Relaxed structures from a DFT study of As on Ga's site at the As core of the 90° Shockley partial in GaAs (F-43m)

They can include metastable forms and reference structures, such as a clean host or a free molecule. Learned potentials proposed many of the starting structures, and made any amorphous part.

The defect in the dipole's cell (As289Ga287), relaxed in r2SCAN:
576
Lattice="19.6274 -19.6999 0.0151 21.968 19.6999 -0.0305 0 0 16.0337" pbc="T T T"
As 20.436 -16.827 0.033
Ga 22.728 -16 0.026
As 15.679 -13.534 0.03
As 22.623 -13.545 0.017
Ga 18.002 -12.711 0.026
Ga 24.905 -12.689 0.004
As 10.986 -10.27 0.038
As 17.969 -10.251 0.018
Ga 13.316 -9.421 0.012
Ga 20.289 -9.436 0.011
As 20.32 -6.977 0.006
Ga 22.637 -6.154 -0.003
Ga 29.469 -6.243 -0.001
Ga 8.598 -6.119 0.027
Ga 15.703 -6.14 0.006
As 36.186 -3.753 -0.005
As 8.507 -3.662 0.028
As 15.831 -3.684 -0.002
Ga 3.811 -2.867 0.029
Ga 18.19 -2.867 -0.002
As 18.535 -0.422 -0.003
As 38.13 -0.434 0.035
As 35.442 2.809 0.014
As 21.143 2.874 -0.011
As 14.364 3.001 -0.01
Ga 37.744 3.71 0.012
Ga 16.645 3.755 -0.004
As 30.606 6.095 0.027
As 16.712 6.191 -0.002
As 23.583 6.164 -0.008
Ga 32.949 6.934 0.023
Ga 19.003 7 -0.009
Ga 25.914 6.975 -0.003
As 19.02 9.448 -0.005
As 25.948 9.436 -0.001
Ga 14.427 10.208 0.011
Ga 21.317 10.271 -0.007
Ga 28.274 10.259 0.014
As 14.393 12.645 0.044
As 21.276 12.728 -0.005
As 28.248 12.723 0.002
Ga 16.663 13.5 -0.012
Ga 23.581 13.545 -0.005
As 23.472 16 -0.007
Ga 18.817 16.811 0.001
Ga 31.771 -3.08 0.129
As 3.449 -0.417 0.099
Ga 1.107 0.414 0.051
Ga 7.915 0.395 0.068
Ga 30.591 3.608 0.062
Ga 13.89 0.62 0.271
As 32.205 -0.703 0.477
Ga 11.649 0.609 1.308
As 34.32 -0.494 1.782
As 12.243 -3.57 1.859
Ga 35.006 -2.868 1.949
As 28.726 -0.486 1.93
Ga 24.328 0.424 1.919
As 10.975 2.931 1.899
Ga 8.707 7.005 1.945
As 16.99 -16.814 2.033
Ga 19.298 -15.984 2.037
As 19.174 -13.534 2.027
As 26.049 -13.51 1.992
Ga 14.474 -12.757 2.037
Ga 21.481 -12.716 2.02
As 14.467 -10.272 2.024
As 21.438 -10.262 2.012
As 28.304 -10.265 1.983
Ga 30.613 -9.513 1.991
Ga 9.82 -9.394 2.039
Ga 16.802 -9.436 2.024
Ga 23.739 -9.438 2.007
As 30.594 -7.09 1.989
As 16.839 -6.967 2.025
As 23.76 -6.986 2.002
As 9.831 -6.902 2.026
Ga 19.176 -6.153 2.013
Ga 26.063 -6.183 1.991
Ga 12.179 -6.052 1.952
As 5.027 -3.67 2.039
As 19.303 -3.692 2.014
As 26.146 -3.727 1.985
Ga 21.64 -2.857 1.994
Ga 28.446 -2.944 1.986
Ga 14.685 -2.809 1.981
As 21.971 -0.409 1.976
Ga 17.501 0.413 2.027
Ga 39.274 0.437 2.01
As 4.244 2.87 2.014
As 17.719 2.872 1.999
As 24.638 2.872 1.976
Ga 34.165 3.498 2.024
Ga 20.02 3.704 1.996
Ga 27.011 3.664 1.982
Ga 6.499 3.75 1.969
Ga 13.217 3.821 1.968
As 34.115 6.027 2.028
As 27.091 6.135 1.993
As 13.274 6.24 1.996
As 20.128 6.16 1.995
Ga 29.438 6.94 2.034
Ga 15.576 6.99 2.003
Ga 22.436 6.991 1.996
As 15.58 9.427 2.013
As 22.471 9.449 1.998
As 29.465 9.428 2.016
Ga 17.866 10.255 1.999
Ga 24.787 10.273 2.001
As 17.824 12.706 1.991
As 24.761 12.734 2.002
Ga 20.111 13.535 2
Ga 27.08 13.569 2.009
As 19.999 15.992 1.996
Ga 22.284 16.817 1.996
As 21.96 19.275 2.018
Ga 32.874 -6.291 2.081
Ga 7.348 -2.794 2.075
As 15.213 -0.399 2.06
Ga 4.658 0.422 2.081
As 31.711 2.731 2.105
As 32.817 -3.867 2.164
As 7.039 -0.34 2.213
Ga 30.998 0.351 2.316
As 11.759 -0.362 3.637
As 36.212 -3.695 3.941
Ga 11.194 -2.751 3.919
Ga 27.631 0.4 3.898
As 35.908 0.357 3.87
Ga 9.864 3.801 3.929
As 9.852 6.233 3.941
As 20.447 -16.82 4.043
Ga 22.742 -15.994 4.037
As 15.689 -13.546 4.039
As 22.625 -13.544 4.024
Ga 18.013 -12.716 4.032
Ga 24.916 -12.723 4.012
As 10.985 -10.27 4.036
As 17.974 -10.259 4.024
As 24.867 -10.277 4.008
Ga 27.162 -9.48 3.992
Ga 13.306 -9.39 4.016
Ga 20.293 -9.44 4.017
As 20.325 -6.983 4.012
As 27.155 -7.047 3.995
As 13.324 -6.901 3.991
Ga 29.463 -6.334 3.992
Ga 22.637 -6.154 4.004
Ga 15.68 -6.109 4.026
Ga 8.675 -6.003 4.036
As 29.453 -3.92 3.974
As 22.752 -3.699 3.997
As 15.777 -3.643 4.032
As 8.702 -3.496 4.041
Ga 3.788 -2.877 4.032
Ga 25.065 -2.878 3.987
Ga 18.159 -2.847 4.015
As 3.456 -0.421 4.035
As 25.334 -0.424 3.968
Ga 1.143 0.427 4.022
Ga 14.057 0.396 4.047
Ga 20.869 0.424 4.013
As 28.149 2.823 4.01
As 14.289 2.87 3.955
As 21.155 2.876 3.995
As 7.58 2.997 3.998
Ga 16.583 3.687 3.997
Ga 23.487 3.705 3.985
Ga 37.82 3.7 4.023
As 16.683 6.143 4.004
As 23.597 6.167 3.993
Ga 32.945 6.934 4.014
Ga 12.143 7.021 3.998
Ga 18.98 6.97 3.998
Ga 25.927 6.988 3.994
As 12.134 9.449 3.999
As 19.008 9.425 3.997
As 25.97 9.458 4
Ga 14.441 10.212 4.022
Ga 21.307 10.256 4.002
Ga 28.302 10.3 4.011
As 14.421 12.647 4.046
As 21.27 12.712 4.001
As 28.308 12.784 4.006
Ga 16.679 13.535 3.984
Ga 23.573 13.534 4.003
As 23.457 15.989 4.002
Ga 18.86 16.815 4.011
As 18.522 -0.404 4.07
As 38.314 -0.394 4.113
As 35.482 2.847 4.073
Ga 30.573 3.598 4.092
As 30.601 6.087 4.062
Ga 31.668 -3.048 4.177
Ga 8.077 0.608 4.298
As 31.179 -0.638 4.668
Ga 10.315 0.598 5.333
As 28.884 -0.618 5.73
As 34.872 -0.431 5.935
As 10.946 2.922 5.91
As 19.179 -13.527 6.042
As 26.051 -13.503 6.03
Ga 14.52 -12.699 6.039
Ga 21.486 -12.714 6.032
As 21.438 -10.26 6.024
As 28.315 -10.256 5.996
As 14.488 -10.233 6.018
Ga 30.617 -9.476 6.018
Ga 9.819 -9.396 6.037
Ga 16.82 -9.421 6.025
Ga 23.74 -9.439 6.01
As 16.853 -6.963 6.015
As 23.757 -6.989 6.008
As 30.612 -7.043 6.018
As 9.829 -6.905 6.037
Ga 19.186 -6.15 6.014
Ga 26.062 -6.199 6
Ga 12.175 -6.053 6.015
As 26.131 -3.751 5.995
As 5.002 -3.7 6.028
As 19.312 -3.695 6.007
As 12.229 -3.566 6.012
Ga 28.431 -3.017 5.958
Ga 21.645 -2.862 6.002
Ga 35.114 -2.937 5.966
Ga 7.309 -2.813 6.025
As 21.976 -0.414 6.01
Ga 24.289 0.441 5.985
As 4.241 2.878 6.031
As 17.698 2.867 6.006
As 24.62 2.885 5.997
Ga 13.236 3.714 5.969
Ga 20.013 3.693 5.997
Ga 26.977 3.702 5.985
Ga 6.506 3.756 6.028
As 13.261 6.164 5.985
As 20.123 6.154 6.001
As 27.078 6.162 6.006
As 34.166 6.153 6.022
Ga 8.716 7.004 5.962
Ga 15.557 6.966 6.007
Ga 22.434 6.98 5.998
Ga 29.423 6.967 6.039
As 15.575 9.411 6.022
As 22.468 9.438 6.003
As 29.459 9.446 6.023
Ga 17.863 10.245 5.995
Ga 24.784 10.258 6.005
As 17.829 12.698 5.983
As 24.752 12.717 6.006
Ga 20.119 13.528 6.009
Ga 27.068 13.546 6.005
As 20.016 15.986 6.012
Ga 22.303 16.822 6.016
As 22.08 19.29 6.041
As 17.004 -16.803 6.081
Ga 19.311 -15.977 6.057
Ga 32.908 -6.268 6.064
As 32.884 -3.826 6.118
Ga 14.64 -2.78 6.059
As 6.758 -0.402 6.105
Ga 4.481 0.415 6.075
Ga 17.325 0.422 6.067
Ga 39.412 0.467 6.101
As 31.912 2.837 6.123
Ga 34.241 3.692 6.094
As 14.932 -0.33 6.198
Ga 32.571 0.465 6.348
As 10.202 -0.389 7.643
Ga 10.816 -2.776 7.921
As 25.495 -0.419 7.917
Ga 27.886 0.418 7.855
Ga 35.98 0.423 7.94
Ga 9.878 3.77 7.929
As 22.635 -13.534 8.036
Ga 18.015 -12.7 8.047
Ga 24.916 -12.676 8.022
As 10.983 -10.253 8.046
As 17.974 -10.242 8.035
As 24.884 -10.233 8.016
Ga 13.316 -9.415 8.025
Ga 20.295 -9.429 8.028
Ga 27.188 -9.436 7.999
As 20.324 -6.971 8.023
As 27.204 -6.988 8.004
As 13.355 -6.943 7.998
Ga 29.508 -6.2 8.015
Ga 8.597 -6.117 8.043
Ga 15.703 -6.138 8.022
Ga 22.641 -6.149 8.014
As 36.232 -3.774 7.983
As 8.505 -3.661 8.045
As 15.829 -3.682 8.014
As 22.76 -3.689 8.008
As 29.568 -3.743 7.997
Ga 18.187 -2.865 8.015
Ga 25.079 -2.861 7.991
As 18.531 -0.421 8.014
As 38.261 -0.43 8.04
Ga 20.848 0.428 7.994
As 7.635 2.878 8.009
As 21.141 2.877 8.006
As 28.185 2.857 7.964
As 14.364 3.001 8.006
Ga 23.472 3.712 8
Ga 37.781 3.735 8.05
Ga 16.644 3.755 8.011
As 30.604 6.105 8.039
As 9.846 6.204 7.961
As 16.713 6.19 8.012
As 23.582 6.167 8.008
Ga 12.143 6.98 7.986
Ga 19.003 7.003 8.004
Ga 25.912 6.978 8.013
Ga 32.941 6.958 8.028
As 12.136 9.412 7.992
As 25.947 9.439 8.016
As 19.019 9.453 8.005
Ga 14.431 10.212 8.026
Ga 21.32 10.267 8.01
Ga 28.274 10.26 8.028
As 21.282 12.721 8.014
As 28.247 12.724 8.018
Ga 16.688 13.478 7.992
Ga 23.587 13.541 8.015
As 23.481 15.996 8.019
Ga 18.86 16.8 8.018
As 20.454 -16.821 8.065
Ga 22.742 -15.991 8.05
As 15.691 -13.515 8.053
Ga 3.82 -2.87 8.052
As 3.493 -0.416 8.134
Ga 1.173 0.425 8.108
Ga 7.913 0.396 8.087
As 35.469 2.845 8.062
Ga 30.586 3.621 8.084
As 14.405 12.653 8.058
Ga 31.879 -3.009 8.179
Ga 13.89 0.619 8.287
As 32.455 -0.616 8.646
Ga 11.648 0.609 9.323
As 34.72 -0.606 9.76
As 12.242 -3.568 9.876
As 28.773 -0.475 9.913
Ga 24.324 0.429 9.933
As 10.975 2.93 9.915
As 19.178 -13.528 10.048
As 26.052 -13.507 10.011
Ga 21.484 -12.712 10.038
As 14.468 -10.257 10.039
As 21.443 -10.257 10.029
As 28.308 -10.26 10
Ga 30.618 -9.511 10.007
Ga 16.804 -9.429 10.041
Ga 23.745 -9.432 10.023
As 30.605 -7.084 10.005
As 16.84 -6.962 10.041
As 23.768 -6.98 10.016
As 9.83 -6.898 10.042
Ga 26.073 -6.175 10.004
Ga 19.176 -6.149 10.029
Ga 12.179 -6.05 9.968
As 19.302 -3.689 10.03
As 26.163 -3.717 9.993
Ga 35.104 -3.026 10.005
Ga 21.637 -2.854 10.008
Ga 28.468 -2.935 9.994
Ga 14.684 -2.808 9.998
As 21.969 -0.406 9.991
Ga 17.5 0.415 10.044
As 4.249 2.871 10.039
As 17.718 2.873 10.016
As 24.636 2.876 9.992
Ga 20.019 3.707 10.013
Ga 27.009 3.67 10
Ga 6.502 3.753 9.989
Ga 13.217 3.819 9.984
As 27.09 6.139 10.01
As 34.104 6.078 10.026
As 13.274 6.238 10.012
As 20.126 6.164 10.012
Ga 8.71 7.008 9.962
Ga 15.577 6.986 10.017
Ga 22.435 6.991 10.015
As 15.582 9.422 10.026
As 22.471 9.449 10.018
As 29.464 9.432 10.032
Ga 17.868 10.25 10.015
Ga 24.787 10.272 10.021
As 17.827 12.699 10.013
As 24.761 12.732 10.024
Ga 20.115 13.526 10.019
Ga 27.081 13.567 10.029
As 20.006 15.98 10.023
Ga 22.288 16.817 10.021
As 21.974 19.275 10.041
As 16.995 -16.811 10.07
Ga 19.3 -15.979 10.064
Ga 14.475 -12.737 10.055
Ga 9.818 -9.389 10.055
Ga 32.889 -6.303 10.104
As 5.028 -3.673 10.063
Ga 7.35 -2.796 10.096
As 15.212 -0.398 10.077
Ga 4.672 0.424 10.121
Ga 39.291 0.436 10.063
As 31.709 2.772 10.13
Ga 34.155 3.58 10.052
Ga 29.437 6.947 10.051
As 32.853 -3.871 10.205
As 7.049 -0.341 10.24
Ga 31.022 0.392 10.37
As 11.758 -0.362 11.655
Ga 11.195 -2.751 11.938
Ga 27.647 0.399 11.888
Ga 35.698 0.419 11.931
Ga 9.865 3.797 11.946
As 22.622 -13.546 12.042
Ga 18.003 -12.715 12.048
Ga 24.913 -12.725 12.029
As 17.972 -10.257 12.04
As 24.864 -10.279 12.024
Ga 27.16 -9.484 12.009
Ga 13.306 -9.384 12.035
Ga 20.291 -9.44 12.032
As 27.152 -7.051 12.009
As 20.325 -6.983 12.026
As 13.324 -6.897 12.009
Ga 29.461 -6.345 12.008
Ga 22.637 -6.154 12.017
Ga 15.681 -6.107 12.043
As 29.45 -3.931 11.981
As 36.22 -3.758 12.038
As 22.752 -3.698 12.007
As 15.778 -3.641 12.049
Ga 25.065 -2.876 11.992
Ga 18.159 -2.846 12.032
As 25.345 -0.422 11.97
As 38.076 -0.428 11.989
Ga 20.869 0.426 12.03
As 28.149 2.825 12.023
As 14.289 2.87 11.972
As 21.155 2.878 12.012
As 35.419 2.861 12.034
As 7.582 2.994 12.017
Ga 16.582 3.687 12.014
Ga 23.487 3.706 12.003
Ga 37.756 3.703 12.028
As 16.683 6.142 12.021
As 9.85 6.228 11.957
As 23.597 6.168 12.012
Ga 32.94 6.947 12.037
Ga 12.14 7.013 12.014
Ga 18.979 6.971 12.017
Ga 25.928 6.987 12.014
As 12.129 9.439 12.015
As 19.006 9.426 12.019
As 25.971 9.457 12.019
Ga 14.438 10.191 12.038
Ga 21.305 10.256 12.022
Ga 28.303 10.299 12.031
As 21.266 12.712 12.026
As 28.309 12.782 12.026
Ga 16.679 13.491 12.025
Ga 23.569 13.534 12.024
As 23.453 15.989 12.027
Ga 18.84 16.818 12.017
As 20.445 -16.825 12.066
Ga 22.738 -15.997 12.058
As 15.679 -13.54 12.052
As 10.983 -10.261 12.053
Ga 8.677 -6.006 12.056
As 8.704 -3.499 12.061
Ga 3.784 -2.877 12.055
As 3.441 -0.423 12.063
As 18.522 -0.403 12.088
Ga 1.118 0.418 12.061
Ga 14.056 0.396 12.065
Ga 30.568 3.615 12.125
As 30.596 6.099 12.081
As 14.418 12.618 12.068
Ga 31.663 -3.061 12.204
Ga 8.081 0.606 12.323
As 31.141 -0.653 12.66
Ga 10.318 0.597 13.356
As 28.86 -0.636 13.734
As 10.948 2.921 13.928
As 26.046 -13.509 14.047
Ga 21.47 -12.726 14.047
As 21.428 -10.27 14.039
As 28.305 -10.269 14.012
As 14.485 -10.235 14.035
Ga 30.606 -9.493 14.034
Ga 16.817 -9.423 14.042
Ga 23.73 -9.448 14.026
As 30.592 -7.067 14.037
As 16.853 -6.964 14.032
As 23.747 -6.998 14.023
Ga 19.186 -6.151 14.03
Ga 26.05 -6.21 14.013
Ga 12.176 -6.054 14.035
As 26.109 -3.762 14.002
As 5.002 -3.702 14.047
As 19.314 -3.696 14.022
As 12.231 -3.566 14.03
Ga 28.407 -3.039 13.961
Ga 21.648 -2.863 14.016
Ga 35.05 -2.932 14.023
Ga 7.309 -2.814 14.044
As 34.748 -0.472 13.956
As 21.983 -0.415 14.023
Ga 24.299 0.438 13.995
Ga 39.204 0.415 14.035
As 4.24 2.873 14.048
As 17.697 2.868 14.024
As 24.621 2.882 14.014
Ga 13.238 3.713 13.987
Ga 20.013 3.693 14.014
Ga 26.979 3.695 14.005
Ga 6.505 3.751 14.045
As 34.156 6.149 14.04
As 13.26 6.162 14.003
As 20.122 6.153 14.019
As 27.08 6.157 14.025
Ga 8.711 6.994 13.978
Ga 15.556 6.962 14.026
Ga 22.434 6.979 14.017
As 15.573 9.404 14.042
As 22.468 9.438 14.023
As 29.459 9.446 14.043
Ga 17.861 10.238 14.024
Ga 24.783 10.257 14.023
As 17.823 12.688 14.027
As 24.751 12.716 14.024
Ga 20.105 13.538 14.027
Ga 27.067 13.545 14.023
As 19.99 15.996 14.031
Ga 22.276 16.828 14.029
As 21.945 19.286 14.029
As 16.956 -16.825 14.069
Ga 19.271 -15.999 14.063
As 19.161 -13.543 14.055
Ga 14.508 -12.701 14.054
Ga 9.822 -9.402 14.061
As 9.831 -6.909 14.058
Ga 32.888 -6.304 14.077
As 32.847 -3.88 14.137
Ga 14.641 -2.78 14.077
As 6.755 -0.405 14.125
Ga 4.475 0.41 14.095
Ga 17.325 0.422 14.086
As 31.899 2.825 14.131
Ga 34.227 3.688 14.07
Ga 29.425 6.969 14.063
As 14.933 -0.33 14.216
Ga 32.484 0.428 14.35
As 10.204 -0.39 15.662
Ga 10.818 -2.777 15.938
As 25.495 -0.426 15.932
Ga 27.886 0.406 15.879
Ga 9.879 3.768 15.946
As 24.868 -10.248 16.033
Ga 27.171 -9.458 16.016
As 27.172 -7.018 16.021
As 13.355 -6.947 16.017
As 29.485 -3.803 16.008
As 22.757 -3.694 16.024
Ga 25.076 -2.869 16.008
Ga 35.783 0.341 16.018
Ga 20.854 0.425 16.009
As 28.187 2.846 15.983
As 7.636 2.876 16.025
Ga 23.474 3.708 16.017
As 9.844 6.202 15.978
Ga 12.141 6.978 16.004
As 12.132 9.408 16.01
